Relaxed crystal structures

Y4MgO6 (Cmcm), relaxed in r2SCAN:
{"group": "Cmcm", "cell": {"a": 3.256, "b": 10.992, "c": 16.577}, "sites": [["Mg", "4c", 0, 0.1604, 0.25], ["Y", "8f", 0, 0.0986, 0.6399], ["Y", "8f", 0, 0.3623, 0.5451], ["O", "4a", 0, 0, 0], ["O", "4c", 0, 0.7822, 0.25], ["O", "8f", 0, 0.2752, 0.0894], ["O", "8f", 0, 0.4586, 0.6666]]}
